Relaxed structures from a DFT study of HBr adsorbed on bare Ti(0001)

They can include metastable forms and reference structures, such as a clean host or a free molecule. Learned potentials proposed many of the starting structures, and made any amorphous part.

A slab (BrHTi64, net moment 2.5 μB), relaxed in r2SCAN+rVV10 with the first 32 atoms held:
66
Lattice="11.7103 0 0 -5.8552 10.1414 0 0 0 24" pbc="T T F"
Ti 0 1.69 5
Ti 2.928 1.69 5
Ti 5.855 1.69 5
Ti 8.783 1.69 5
Ti -1.464 4.226 5
Ti 1.464 4.226 5
Ti 4.391 4.226 5
Ti 7.319 4.226 5
Ti -2.928 6.761 5
Ti 0 6.761 5
Ti 2.928 6.761 5
Ti 5.855 6.761 5
Ti -4.391 9.296 5
Ti -1.464 9.296 5
Ti 1.464 9.296 5
Ti 4.391 9.296 5
Ti 1.464 0.845 7.313
Ti 4.391 0.845 7.313
Ti 7.319 0.845 7.313
Ti 10.246 0.845 7.313
Ti 0 3.381 7.313
Ti 2.928 3.381 7.313
Ti 5.855 3.381 7.313
Ti 8.783 3.381 7.313
Ti -1.464 5.916 7.313
Ti 1.464 5.916 7.313
Ti 4.391 5.916 7.313
Ti 7.319 5.916 7.313
Ti -2.928 8.451 7.313
Ti 0 8.451 7.313
Ti 2.928 8.451 7.313
Ti 5.855 8.451 7.313
Ti 5.859 6.761 9.713
Ti 0.003 1.691 9.831
Ti 2.924 1.673 9.77
Ti 5.857 1.694 9.767
Ti 8.791 1.673 9.77
Ti -1.443 4.221 9.771
Ti 1.448 4.221 9.771
Ti 4.405 4.236 9.759
Ti 7.312 4.235 9.759
Ti -2.93 6.747 9.771
Ti 2.936 6.747 9.772
Ti 0.003 6.77 9.786
Ti -4.393 9.299 9.774
Ti -1.447 9.292 9.774
Ti 1.455 9.292 9.773
Ti 4.399 9.299 9.774
Ti 2.945 3.399 11.923
Ti 8.765 3.399 11.925
Ti 1.488 0.824 12.045
Ti 4.393 0.846 11.967
Ti 7.315 0.846 11.965
Ti 10.221 0.822 12.044
Ti 5.855 3.372 11.965
Ti -1.474 5.91 11.971
Ti 1.476 5.91 11.97
Ti 4.438 5.94 11.982
Ti 7.274 5.939 11.982
Ti 0 8.45 11.991
Ti 5.855 8.387 11.967
Ti -2.917 8.452 11.958
Ti 2.917 8.451 11.958
Ti 0.001 3.408 12.057
H 5.855 6.762 13.063
Br -0.003 1.672 14.088

A slab (BrHTi64, net moment 0.7 μB), relaxed in r2SCAN+rVV10 with the first 32 atoms held:
66
Lattice="11.7103 0 0 -5.8552 10.1414 0 0 0 24" pbc="T T F"
Ti 0 1.69 5
Ti 2.928 1.69 5
Ti 5.855 1.69 5
Ti 8.783 1.69 5
Ti -1.464 4.226 5
Ti 1.464 4.226 5
Ti 4.391 4.226 5
Ti 7.319 4.226 5
Ti -2.928 6.761 5
Ti 0 6.761 5
Ti 2.928 6.761 5
Ti 5.855 6.761 5
Ti -4.391 9.296 5
Ti -1.464 9.296 5
Ti 1.464 9.296 5
Ti 4.391 9.296 5
Ti 1.464 0.845 7.313
Ti 4.391 0.845 7.313
Ti 7.319 0.845 7.313
Ti 10.246 0.845 7.313
Ti 0 3.381 7.313
Ti 2.928 3.381 7.313
Ti 5.855 3.381 7.313
Ti 8.783 3.381 7.313
Ti -1.464 5.916 7.313
Ti 1.464 5.916 7.313
Ti 4.391 5.916 7.313
Ti 7.319 5.916 7.313
Ti -2.928 8.451 7.313
Ti 0 8.451 7.313
Ti 2.928 8.451 7.313
Ti 5.855 8.451 7.313
Ti 0.049 1.663 9.788
Ti 2.884 1.661 9.787
Ti 5.853 1.706 9.766
Ti 8.788 1.705 9.764
Ti -1.47 4.21 9.766
Ti 4.405 4.21 9.765
Ti 7.32 4.227 9.786
Ti 1.467 4.256 9.757
Ti -2.94 6.753 9.768
Ti 0.005 6.761 9.777
Ti 2.924 6.762 9.777
Ti 5.877 6.757 9.768
Ti -4.391 9.345 9.781
Ti -1.434 9.282 9.754
Ti 1.468 9.292 9.777
Ti 4.368 9.278 9.755
Ti 4.389 0.843 11.938
Ti 10.246 0.843 11.936
Ti 0.005 3.376 11.943
Ti 2.922 3.376 11.938
Ti -2.929 8.459 11.935
Ti 5.855 8.461 11.94
Ti 7.317 0.849 11.959
Ti 5.856 3.384 11.987
Ti 8.781 3.383 11.984
Ti -1.465 5.914 11.96
Ti 1.463 5.921 11.988
Ti 4.391 5.916 11.957
Ti 7.318 5.915 11.992
Ti 0.002 8.449 11.985
Ti 2.923 8.448 11.986
Ti 1.462 0.841 12.119
Br 1.485 1.174 14.938
H -4.421 9.993 15.509

A slab (BrHTi64, net moment 2.8 μB), relaxed in r2SCAN+rVV10 with the first 32 atoms held:
66
Lattice="11.7103 0 0 -5.8552 10.1414 0 0 0 24" pbc="T T F"
Ti 0 1.69 5
Ti 2.928 1.69 5
Ti 5.855 1.69 5
Ti 8.783 1.69 5
Ti -1.464 4.226 5
Ti 1.464 4.226 5
Ti 4.391 4.226 5
Ti 7.319 4.226 5
Ti -2.928 6.761 5
Ti 0 6.761 5
Ti 2.928 6.761 5
Ti 5.855 6.761 5
Ti -4.391 9.296 5
Ti -1.464 9.296 5
Ti 1.464 9.296 5
Ti 4.391 9.296 5
Ti 1.464 0.845 7.313
Ti 4.391 0.845 7.313
Ti 7.319 0.845 7.313
Ti 10.246 0.845 7.313
Ti 0 3.381 7.313
Ti 2.928 3.381 7.313
Ti 5.855 3.381 7.313
Ti 8.783 3.381 7.313
Ti -1.464 5.916 7.313
Ti 1.464 5.916 7.313
Ti 4.391 5.916 7.313
Ti 7.319 5.916 7.313
Ti -2.928 8.451 7.313
Ti 0 8.451 7.313
Ti 2.928 8.451 7.313
Ti 5.855 8.451 7.313
Ti 0.006 6.764 9.747
Ti 4.385 9.283 9.746
Ti 0.031 1.684 9.803
Ti 2.925 1.701 9.809
Ti 5.86 1.675 9.755
Ti 8.775 1.701 9.761
Ti -1.454 4.206 9.757
Ti 1.464 4.227 9.804
Ti 4.379 4.22 9.752
Ti 7.334 4.236 9.774
Ti 5.871 6.748 9.765
Ti -2.941 6.774 9.765
Ti 2.94 6.769 9.763
Ti -4.373 9.331 9.774
Ti -1.458 9.281 9.761
Ti 1.482 9.295 9.779
Ti 10.228 0.825 11.929
Ti 5.852 3.372 11.935
Ti -1.467 5.916 11.928
Ti 1.464 5.961 11.946
Ti 5.864 8.454 11.934
Ti 4.394 0.807 11.97
Ti 7.315 0.85 11.967
Ti -0.045 3.396 12.02
Ti 2.968 3.419 12.025
Ti 8.785 3.38 11.969
Ti 4.401 5.91 11.951
Ti 7.328 5.919 11.981
Ti 0.006 8.448 11.958
Ti -2.926 8.469 11.987
Ti 2.941 8.451 11.978
Ti 1.499 0.807 12.079
H -2.874 10.101 13.062
Br 1.447 2.614 14.049

A slab (BrHTi64, net moment 11.9 μB), relaxed in rev-vdW-DF2 with the first 32 atoms held:
66
Lattice="11.6682 0 0 -5.8341 10.1049 0 0 0 23.9136" pbc="T T F"
Ti 0 1.684 4.982
Ti 2.917 1.684 4.982
Ti 5.834 1.684 4.982
Ti 8.751 1.684 4.982
Ti -1.459 4.211 4.982
Ti 1.459 4.211 4.982
Ti 4.375 4.211 4.982
Ti 7.293 4.211 4.982
Ti -2.917 6.737 4.982
Ti 0 6.737 4.982
Ti 2.917 6.737 4.982
Ti 5.834 6.737 4.982
Ti -4.375 9.262 4.982
Ti -1.459 9.262 4.982
Ti 1.459 9.262 4.982
Ti 4.375 9.262 4.982
Ti 1.459 0.842 7.287
Ti 4.375 0.842 7.287
Ti 7.293 0.842 7.287
Ti 10.209 0.842 7.287
Ti 0 3.369 7.287
Ti 2.918 3.369 7.287
Ti 5.834 3.369 7.287
Ti 8.751 3.369 7.287
Ti -1.459 5.895 7.287
Ti 1.459 5.895 7.287
Ti 4.375 5.895 7.287
Ti 7.293 5.895 7.287
Ti -2.917 8.421 7.287
Ti 0 8.421 7.287
Ti 2.918 8.421 7.287
Ti 5.834 8.421 7.287
Ti 1.452 4.291 9.641
Ti -1.404 9.236 9.644
Ti 4.305 9.237 9.644
Ti 0.067 1.645 9.687
Ti 2.832 1.647 9.689
Ti 5.805 1.729 9.679
Ti 8.767 1.731 9.688
Ti -1.495 4.195 9.674
Ti 4.392 4.187 9.673
Ti 7.281 4.215 9.694
Ti -2.961 6.74 9.676
Ti 0 6.749 9.692
Ti 5.864 6.741 9.679
Ti 2.896 6.751 9.693
Ti 1.449 9.259 9.687
Ti -4.384 9.361 9.689
Ti 4.322 0.813 11.779
Ti 7.293 0.848 11.806
Ti 10.275 0.811 11.785
Ti 0.047 3.338 11.77
Ti 2.87 3.34 11.777
Ti -1.465 5.893 11.814
Ti 4.383 5.887 11.806
Ti -2.926 8.482 11.776
Ti 5.845 8.483 11.78
Ti 5.847 3.374 11.874
Ti 8.744 3.382 11.877
Ti 1.458 5.898 11.873
Ti 7.3 5.885 11.874
Ti 0.009 8.419 11.868
Ti 2.915 8.421 11.866
Ti 1.465 0.861 12.242
Br 1.46 1.456 14.831
H 1.525 0.183 15.58

A slab (BrHTi64, net moment 3.9 μB), relaxed in vdW-DF2 with the first 32 atoms held:
66
Lattice="11.8977 0 0 -5.9488 10.3037 0 0 0 24.384" pbc="T T F"
Ti 0 1.717 5.08
Ti 2.975 1.717 5.08
Ti 5.949 1.717 5.08
Ti 8.924 1.717 5.08
Ti -1.487 4.294 5.08
Ti 1.487 4.294 5.08
Ti 4.461 4.294 5.08
Ti 7.436 4.294 5.08
Ti -2.975 6.869 5.08
Ti 0 6.869 5.08
Ti 2.975 6.869 5.08
Ti 5.949 6.869 5.08
Ti -4.461 9.445 5.08
Ti -1.487 9.445 5.08
Ti 1.487 9.445 5.08
Ti 4.461 9.445 5.08
Ti 1.487 0.859 7.43
Ti 4.461 0.859 7.43
Ti 7.436 0.859 7.43
Ti 10.41 0.859 7.43
Ti 0 3.435 7.43
Ti 2.975 3.435 7.43
Ti 5.949 3.435 7.43
Ti 8.924 3.435 7.43
Ti -1.487 6.011 7.43
Ti 1.487 6.011 7.43
Ti 4.461 6.011 7.43
Ti 7.436 6.011 7.43
Ti -2.975 8.586 7.43
Ti 0 8.586 7.43
Ti 2.975 8.586 7.43
Ti 5.949 8.586 7.43
Ti 1.482 4.366 9.831
Ti -1.437 9.419 9.832
Ti 4.397 9.419 9.831
Ti 0.068 1.677 9.88
Ti 2.891 1.679 9.883
Ti 5.925 1.756 9.868
Ti 8.936 1.758 9.876
Ti -1.517 4.276 9.866
Ti 4.476 4.271 9.864
Ti 7.427 4.297 9.876
Ti -3.014 6.87 9.865
Ti 0 6.879 9.879
Ti 2.958 6.881 9.879
Ti 5.978 6.87 9.869
Ti 1.48 9.442 9.876
Ti -4.468 9.539 9.881
Ti 4.41 0.829 12.012
Ti 10.473 0.827 12.016
Ti 7.436 0.865 12.045
Ti 0.05 3.404 12.009
Ti 2.928 3.409 12.014
Ti -1.492 6.008 12.05
Ti 4.469 6.004 12.043
Ti -2.981 8.644 12.011
Ti 5.958 8.647 12.014
Ti 5.965 3.442 12.098
Ti 8.914 3.448 12.103
Ti 1.488 6.014 12.097
Ti 7.445 5.996 12.1
Ti 0.008 8.585 12.094
Ti 2.973 8.587 12.092
Ti 1.492 0.866 12.485
Br 1.491 1.365 15.244
H 1.519 0.063 15.931

A slab (BrHTi64, net moment 2.5 μB), relaxed in RPBE with the first 32 atoms held:
66
Lattice="11.8731 0 0 -5.9366 10.2824 0 0 0 24.3336" pbc="T T F"
Ti 0 1.714 5.069
Ti 2.969 1.714 5.069
Ti 5.936 1.714 5.069
Ti 8.905 1.714 5.069
Ti -1.484 4.285 5.069
Ti 1.484 4.285 5.069
Ti 4.452 4.285 5.069
Ti 7.421 4.285 5.069
Ti -2.969 6.855 5.069
Ti 0 6.855 5.069
Ti 2.969 6.855 5.069
Ti 5.936 6.855 5.069
Ti -4.452 9.425 5.069
Ti -1.484 9.425 5.069
Ti 1.484 9.425 5.069
Ti 4.452 9.425 5.069
Ti 1.484 0.857 7.415
Ti 4.452 0.857 7.415
Ti 7.421 0.857 7.415
Ti 10.388 0.857 7.415
Ti 0 3.428 7.415
Ti 2.969 3.428 7.415
Ti 5.936 3.428 7.415
Ti 8.905 3.428 7.415
Ti -1.484 5.998 7.415
Ti 1.484 5.998 7.415
Ti 4.452 5.998 7.415
Ti 7.421 5.998 7.415
Ti -2.969 8.569 7.415
Ti 0 8.569 7.415
Ti 2.969 8.569 7.415
Ti 5.936 8.569 7.415
Ti 1.486 4.324 9.837
Ti -1.45 9.409 9.841
Ti 4.42 9.407 9.841
Ti 0.05 1.685 9.878
Ti 2.917 1.684 9.878
Ti 5.929 1.735 9.852
Ti 8.913 1.734 9.852
Ti -1.496 4.271 9.853
Ti 4.466 4.269 9.853
Ti 7.42 4.285 9.864
Ti -2.987 6.848 9.854
Ti 0.005 6.858 9.863
Ti 2.962 6.859 9.862
Ti 5.958 6.851 9.853
Ti 1.486 9.417 9.861
Ti -4.453 9.485 9.878
Ti 4.45 0.849 12.032
Ti 10.393 0.848 12.031
Ti 7.422 0.861 12.044
Ti 0.016 3.429 12.03
Ti 2.955 3.428 12.031
Ti 4.455 5.998 12.047
Ti -2.963 8.577 12.03
Ti 5.934 8.577 12.033
Ti 5.941 3.43 12.076
Ti 8.903 3.431 12.074
Ti -1.485 5.997 12.05
Ti 1.485 6.003 12.079
Ti 7.421 5.995 12.078
Ti 0.005 8.565 12.076
Ti 2.966 8.565 12.078
Ti 1.485 0.863 12.258
Br 1.485 1.317 15.161
H 1.484 0.058 15.899

A slab (BrHTi64, net moment 11 μB), relaxed in rev-vdW-DF2 with the first 32 atoms held:
66
Lattice="11.6682 0 0 -5.8341 10.1049 0 0 0 23.9136" pbc="T T F"
Ti 0 1.684 4.982
Ti 2.917 1.684 4.982
Ti 5.834 1.684 4.982
Ti 8.751 1.684 4.982
Ti -1.459 4.211 4.982
Ti 1.459 4.211 4.982
Ti 4.375 4.211 4.982
Ti 7.293 4.211 4.982
Ti -2.917 6.737 4.982
Ti 0 6.737 4.982
Ti 2.917 6.737 4.982
Ti 5.834 6.737 4.982
Ti -4.375 9.262 4.982
Ti -1.459 9.262 4.982
Ti 1.459 9.262 4.982
Ti 4.375 9.262 4.982
Ti 1.459 0.842 7.287
Ti 4.375 0.842 7.287
Ti 7.293 0.842 7.287
Ti 10.209 0.842 7.287
Ti 0 3.369 7.287
Ti 2.918 3.369 7.287
Ti 5.834 3.369 7.287
Ti 8.751 3.369 7.287
Ti -1.459 5.895 7.287
Ti 1.459 5.895 7.287
Ti 4.375 5.895 7.287
Ti 7.293 5.895 7.287
Ti -2.917 8.421 7.287
Ti 0 8.421 7.287
Ti 2.918 8.421 7.287
Ti 5.834 8.421 7.287
Ti -1.462 4.243 9.64
Ti 1.428 9.25 9.64
Ti -4.364 9.256 9.614
Ti -0.039 1.675 9.683
Ti 2.894 1.709 9.67
Ti 5.835 1.709 9.659
Ti 8.76 1.678 9.654
Ti 1.452 4.191 9.675
Ti 4.352 4.223 9.689
Ti 7.272 4.197 9.66
Ti -2.917 6.743 9.735
Ti 5.801 6.744 9.67
Ti -0.045 6.762 9.736
Ti 2.931 6.753 9.675
Ti -1.464 9.262 9.733
Ti 4.363 9.302 9.682
Ti 1.45 0.787 11.833
Ti 7.303 0.823 11.8
Ti 4.386 0.907 11.82
Ti -0.017 3.369 11.823
Ti 5.817 3.377 11.844
Ti 8.774 3.369 11.799
Ti 1.49 5.876 11.812
Ti 7.241 5.853 11.819
Ti 2.908 8.436 11.823
Ti 5.876 8.457 11.832
Ti 10.177 0.86 11.875
Ti 2.917 3.371 11.858
Ti -1.457 5.796 11.901
Ti 4.373 5.894 11.859
Ti -3.018 8.481 11.914
Ti 0.084 8.469 11.9
H -4.433 9.295 12.969
Br -1.464 7.581 13.87

A slab (BrHTi64, net moment 3.7 μB), relaxed in vdW-DF2 with the first 32 atoms held:
66
Lattice="11.8977 0 0 -5.9488 10.3037 0 0 0 24.384" pbc="T T F"
Ti 0 1.717 5.08
Ti 2.975 1.717 5.08
Ti 5.949 1.717 5.08
Ti 8.924 1.717 5.08
Ti -1.487 4.294 5.08
Ti 1.487 4.294 5.08
Ti 4.461 4.294 5.08
Ti 7.436 4.294 5.08
Ti -2.975 6.869 5.08
Ti 0 6.869 5.08
Ti 2.975 6.869 5.08
Ti 5.949 6.869 5.08
Ti -4.461 9.445 5.08
Ti -1.487 9.445 5.08
Ti 1.487 9.445 5.08
Ti 4.461 9.445 5.08
Ti 1.487 0.859 7.43
Ti 4.461 0.859 7.43
Ti 7.436 0.859 7.43
Ti 10.41 0.859 7.43
Ti 0 3.435 7.43
Ti 2.975 3.435 7.43
Ti 5.949 3.435 7.43
Ti 8.924 3.435 7.43
Ti -1.487 6.011 7.43
Ti 1.487 6.011 7.43
Ti 4.461 6.011 7.43
Ti 7.436 6.011 7.43
Ti -2.975 8.586 7.43
Ti 0 8.586 7.43
Ti 2.975 8.586 7.43
Ti 5.949 8.586 7.43
Ti 5.954 1.744 9.842
Ti 8.931 1.712 9.838
Ti -1.489 4.324 9.831
Ti 7.416 4.275 9.843
Ti -4.446 9.436 9.809
Ti 1.459 9.431 9.831
Ti -0.029 1.707 9.87
Ti 2.95 1.74 9.856
Ti 1.484 4.276 9.86
Ti 4.443 4.303 9.879
Ti -2.965 6.878 9.935
Ti -0.043 6.893 9.94
Ti 2.989 6.881 9.86
Ti 5.917 6.878 9.856
Ti -1.49 9.435 9.933
Ti 4.455 9.476 9.869
Ti 7.445 0.84 12.03
Ti 4.476 0.93 12.041
Ti 8.945 3.437 12.029
Ti 1.53 5.986 12.044
Ti 7.381 5.962 12.04
Ti 1.485 0.804 12.072
Ti 10.374 0.879 12.089
Ti -0.014 3.435 12.051
Ti 2.975 3.435 12.087
Ti 5.933 3.443 12.075
Ti -1.484 5.898 12.148
Ti 4.462 6.012 12.088
Ti 0.098 8.64 12.147
Ti 2.967 8.6 12.051
Ti 5.994 8.617 12.072
Ti -3.079 8.649 12.166
H -4.525 9.481 13.207
Br -1.48 7.722 14.197

A slab (BrHTi64, net moment 4.2 μB), relaxed in RPBE with the first 32 atoms held:
66
Lattice="11.8731 0 0 -5.9366 10.2824 0 0 0 24.3336" pbc="T T F"
Ti 0 1.714 5.069
Ti 2.969 1.714 5.069
Ti 5.936 1.714 5.069
Ti 8.905 1.714 5.069
Ti -1.484 4.285 5.069
Ti 1.484 4.285 5.069
Ti 4.452 4.285 5.069
Ti 7.421 4.285 5.069
Ti -2.969 6.855 5.069
Ti 0 6.855 5.069
Ti 2.969 6.855 5.069
Ti 5.936 6.855 5.069
Ti -4.452 9.425 5.069
Ti -1.484 9.425 5.069
Ti 1.484 9.425 5.069
Ti 4.452 9.425 5.069
Ti 1.484 0.857 7.415
Ti 4.452 0.857 7.415
Ti 7.421 0.857 7.415
Ti 10.388 0.857 7.415
Ti 0 3.428 7.415
Ti 2.969 3.428 7.415
Ti 5.936 3.428 7.415
Ti 8.905 3.428 7.415
Ti -1.484 5.998 7.415
Ti 1.484 5.998 7.415
Ti 4.452 5.998 7.415
Ti 7.421 5.998 7.415
Ti -2.969 8.569 7.415
Ti 0 8.569 7.415
Ti 2.969 8.569 7.415
Ti 5.936 8.569 7.415
Ti 2.954 1.725 9.848
Ti 5.949 1.732 9.84
Ti 8.92 1.704 9.849
Ti -1.479 4.31 9.846
Ti 1.492 4.267 9.846
Ti 7.411 4.265 9.841
Ti 2.988 6.857 9.846
Ti 5.92 6.861 9.848
Ti -4.43 9.412 9.798
Ti 1.464 9.408 9.846
Ti -0.011 1.702 9.868
Ti 4.451 4.284 9.877
Ti -2.951 6.856 9.902
Ti -0.022 6.867 9.912
Ti -1.477 9.412 9.9
Ti 4.456 9.441 9.867
Ti 7.424 0.847 12.037
Ti 4.464 0.908 12.032
Ti 0.002 3.433 12.046
Ti 8.915 3.43 12.036
Ti 1.527 5.973 12.036
Ti 7.382 5.963 12.031
Ti 2.964 8.565 12.046
Ti 1.486 0.795 12.063
Ti 10.37 0.867 12.084
Ti 2.96 3.423 12.068
Ti 5.937 3.426 12.069
Ti -1.486 5.939 12.139
Ti 4.452 6.009 12.069
Ti -3.051 8.618 12.133
Ti 0.049 8.6 12.138
Ti 5.991 8.599 12.062
H -4.491 9.447 13.19
Br -1.49 7.714 14.168
